Relaxed surfaces of Y2Ge2O7 (P41212)

Miller indices refer to the conventional cell with roughly a = 6.8 Å, c = 12.4 Å. A slab's termination, or an adsorbate's site, needn't be the most stable one. Unless it was free, the lattice is the bulk crystal's, which may come from another functional.

A (001) slab with OH added as an adsorbate (8 Ge, 1 H, 29 O and 8 Y atoms, net moment 1 μB), relaxed in r2SCAN with the first 25 atoms held:
46
Lattice="6.8143 0 0 0 6.8143 0 0 0 27.9584" pbc="T T F"
O 3.302 3.771 6.228
Y 3.13 5.809 6.864
O 3.828 1.067 7.304
Ge 2.82 2.51 7.284
O 1.186 2.095 7.556
O 1.5 5.62 8.071
O 4.504 5.52 8.506
O 3.105 3.068 9.095
O 5.624 2.868 9.436
Y 4.555 0.793 9.545
Ge 4.466 4.131 9.553
Y 0.918 2.494 9.711
Ge 1.169 6.119 9.695
O 6.647 0.409 9.794
O 2.386 0.49 10.307
O 1.026 4.642 10.615
O 4.435 4.952 11.094
O 4.679 0.964 11.847
O 0.488 2.259 12.056
Y 2.538 0.97 12.624
O 2.901 3.158 12.619
Ge 6.182 1.052 12.696
Y 0.869 4.377 12.834
Ge 4.04 4.459 12.762
O 0.506 6.565 12.839
O 2.918 5.668 13.399
O 5.534 4.374 13.622
O 5.746 1.506 14.361
O 2.41 1.244 14.862
O 1.044 3.857 15.125
Y 2.479 5.902 15.663
Ge 2.253 2.708 15.802
O 3.576 3.84 15.751
Ge 5.805 0.675 15.91
Y 5.707 4.214 15.952
O 4.575 6.288 16.105
O 0.319 6.336 16.171
O 5.799 2.057 16.964
O 1.897 2.296 17.449
O 1.873 5.775 17.841
O 6.167 4.383 18.194
Y 0.27 2.308 18.697
Ge 0.438 5.554 18.875
O 0.007 0.272 19.498
O 1.054 4.277 20.069
H 1.894 4.48 20.491

A (001) slab (8 Ge, 28 O and 8 Y atoms), relaxed in HSE06+D4 with the first 25 atoms held:
44
Lattice="6.8143 0 0 0 6.8143 0 0 0 27.9584" pbc="T T F"
O 3.302 3.771 6.228
Y 3.13 5.809 6.864
O 3.828 1.067 7.304
Ge 2.82 2.51 7.284
O 1.186 2.095 7.556
O 1.5 5.62 8.071
O 4.504 5.52 8.506
O 3.105 3.068 9.095
O 5.624 2.868 9.436
Y 4.555 0.793 9.545
Ge 4.466 4.131 9.553
Y 0.918 2.494 9.711
Ge 1.169 6.119 9.695
O 6.647 0.409 9.794
O 2.386 0.49 10.307
O 1.026 4.642 10.615
O 4.435 4.952 11.094
O 4.679 0.964 11.847
O 0.488 2.259 12.056
Y 2.538 0.97 12.624
O 2.901 3.158 12.619
Ge 6.182 1.052 12.696
Y 0.869 4.377 12.834
Ge 4.04 4.459 12.762
O 0.506 6.565 12.839
O 2.921 5.667 13.391
O 5.544 4.367 13.598
O 5.785 1.541 14.353
O 2.396 1.238 14.83
O 1.02 3.894 15.126
O 3.573 3.821 15.63
Ge 2.241 2.72 15.733
Y 2.503 5.906 15.719
Ge 5.755 0.715 15.882
Y 5.661 4.188 15.881
O 4.61 6.261 15.986
O 0.311 6.484 16.328
O 5.707 2.106 16.919
O 1.897 2.235 17.353
O 2.23 5.524 17.859
O 6.413 4.469 18.102
Ge 0.595 5.917 18.124
Y 0.267 2.395 18.545
O 0.106 0.363 19.174

A (001) slab with OH added as an adsorbate (8 Ge, 1 H, 29 O and 8 Y atoms, net moment 1 μB), relaxed in HSE06+D4 with the first 25 atoms held:
46
Lattice="6.8143 0 0 0 6.8143 0 0 0 27.9584" pbc="T T F"
O 3.302 3.771 6.228
Y 3.13 5.809 6.864
O 3.828 1.067 7.304
Ge 2.82 2.51 7.284
O 1.186 2.095 7.556
O 1.5 5.62 8.071
O 4.504 5.52 8.506
O 3.105 3.068 9.095
O 5.624 2.868 9.436
Y 4.555 0.793 9.545
Ge 4.466 4.131 9.553
Y 0.918 2.494 9.711
Ge 1.169 6.119 9.695
O 6.647 0.409 9.794
O 2.386 0.49 10.307
O 1.026 4.642 10.615
O 4.435 4.952 11.094
O 4.679 0.964 11.847
O 0.488 2.259 12.056
Y 2.538 0.97 12.624
O 2.901 3.158 12.619
Ge 6.182 1.052 12.696
Y 0.869 4.377 12.834
Ge 4.04 4.459 12.762
O 0.506 6.565 12.839
O 2.918 5.669 13.388
O 5.535 4.372 13.609
O 5.75 1.502 14.351
O 2.418 1.249 14.848
O 1.039 3.857 15.101
Y 2.482 5.912 15.627
O 3.569 3.85 15.718
Ge 2.251 2.717 15.772
Ge 5.809 0.663 15.888
Y 5.697 4.207 15.913
O 0.327 6.337 16.149
O 4.578 6.279 16.065
O 5.792 2.05 16.93
O 1.886 2.313 17.414
O 1.85 5.794 17.795
O 6.158 4.389 18.14
Y 0.257 2.326 18.641
Ge 0.402 5.577 18.82
O 6.79 0.294 19.431
O 1.023 4.318 20.019
H 1.847 4.527 20.461
